Relaxed crystal structures

Rb2PdBi2 (Cmcm), relaxed in r2SCAN+rVV10:
{"group": "Cmcm", "cell": {"a": 7.284, "b": 14.94, "c": 6.667}, "sites": [["Rb", "4c", 0, 0.192, 0.25], ["Rb", "4c", 0, 0.6033, 0.25], ["Pd", "4a", 0, 0, 0], ["Bi", "8g", 0.2041, 0.8931, 0.25]]}

Na2PdH6 (Fm-3m), relaxed in r2SCAN+rVV10:
{"group": "Fm-3m", "cell": {"a": 7.211}, "sites": [["Na", "8c", 0.25, 0.25, 0.25], ["Pd", "4a", 0, 0, 0], ["H", "24e", 0.2252, 0, 0]]}

Na2PdH6 (Fm-3m), relaxed in HSEsol:
{"group": "Fm-3m", "cell": {"a": 7.244}, "sites": [["Na", "8c", 0.25, 0.25, 0.25], ["Pd", "4a", 0, 0, 0], ["H", "24e", 0.2228, 0, 0]]}

K2PdH6 (Fm-3m), relaxed in r2SCAN+rVV10:
{"group": "Fm-3m", "cell": {"a": 8.054}, "sites": [["K", "8c", 0.25, 0.25, 0.25], ["Pd", "4a", 0, 0, 0], ["H", "24e", 0.2022, 0, 0]]}

Li2PdH6 (Fm-3m), relaxed in r2SCAN+rVV10:
{"group": "Fm-3m", "cell": {"a": 6.628}, "sites": [["Li", "8c", 0.25, 0.25, 0.25], ["Pd", "4a", 0, 0, 0], ["H", "24e", 0.244, 0, 0]]}

NaLiPdH6 (F-43m), relaxed in r2SCAN+rVV10:
{"group": "F-43m", "cell": {"a": 7.139}, "sites": [["Na", "4c", 0.25, 0.25, 0.25], ["Li", "4b", 0.5, 0.5, 0.5], ["Pd", "4a", 0, 0, 0], ["H", "24f", 0.2266, 0, 0]]}

NaLiPdH6 (F-43m), relaxed in r2SCAN+rVV10:
{"group": "F-43m", "cell": {"a": 6.955}, "sites": [["Na", "4c", 0.25, 0.25, 0.25], ["Li", "4d", 0.75, 0.75, 0.75], ["Pd", "4a", 0, 0, 0], ["H", "24f", 0.2332, 0, 0]]}

Na3LiPd2H12 (P-4m2), relaxed in r2SCAN+rVV10:
{"group": "P-4m2", "cell": {"a": 5.009, "c": 7.084}, "sites": [["Li", "1a", 0, 0, 0], ["Na", "1b", 0.5, 0.5, 0], ["Na", "1c", 0.5, 0.5, 0.5], ["Na", "1d", 0, 0, 0.5], ["Pd", "2g", 0, 0.5, 0.2412], ["H", "2g", 0, 0.5, 0.4715], ["H", "2g", 0, 0.5, 0.0134], ["H", "8l", 0.2264, 0.2682, 0.2401]]}

SrPdH6 (F-43m), relaxed in r2SCAN+rVV10:
{"group": "F-43m", "cell": {"a": 7.428}, "sites": [["Sr", "4c", 0.25, 0.25, 0.25], ["Pd", "4a", 0, 0, 0], ["H", "24f", 0.2186, 0, 0]]}

Na2PdH4 (I4/mmm), relaxed in r2SCAN+rVV10:
{"group": "I4/mmm", "cell": {"a": 5.237, "c": 6.467}, "sites": [["Na", "4d", 0, 0.5, 0.25], ["Pd", "2a", 0, 0, 0], ["H", "8h", 0.2216, 0.2216, 0]]}

Na2PdH4 (P42/mnm), relaxed in r2SCAN:
{"group": "P4_2/mnm", "cell": {"a": 4.867, "c": 7.631}, "sites": [["Na", "4d", 0, 0.5, 0.25], ["Pd", "2a", 0, 0, 0], ["H", "4e", 0, 0, 0.2145], ["H", "4f", 0.2383, 0.2383, 0]]}

Li2PdH4 (I4/mmm), relaxed in r2SCAN:
{"group": "I4/mmm", "cell": {"a": 4.829, "c": 5.637}, "sites": [["Li", "4d", 0, 0.5, 0.25], ["Pd", "2a", 0, 0, 0], ["H", "8h", 0.2392, 0.2392, 0]]}

Na3PdH5 (P4/mbm), relaxed in r2SCAN+rVV10:
{"group": "P4/mbm", "cell": {"a": 6.377, "c": 5.278}, "sites": [["Na", "2a", 0, 0, 0], ["Na", "4h", 0.1789, 0.6789, 0.5], ["Pd", "2d", 0, 0.5, 0], ["H", "2b", 0, 0, 0.5], ["H", "8k", 0.6292, 0.1292, 0.2167]]}

Na2PdH4 (Cmce), relaxed in r2SCAN+rVV10:
{"group": "Cmce", "cell": {"a": 10.858, "b": 5.371, "c": 5.371}, "sites": [["Na", "8d", 0.3629, 0, 0], ["Pd", "4a", 0, 0, 0], ["H", "8d", 0.1546, 0, 0], ["H", "8f", 0, 0.2241, 0.2241]]}

Na2PdH4 (P4/mmm), relaxed in r2SCAN+rVV10:
{"group": "P4/mmm", "cell": {"a": 5.192, "c": 3.247}, "sites": [["Na", "2e", 0, 0.5, 0.5], ["Pd", "1a", 0, 0, 0], ["H", "4j", 0.2239, 0.2239, 0]]}
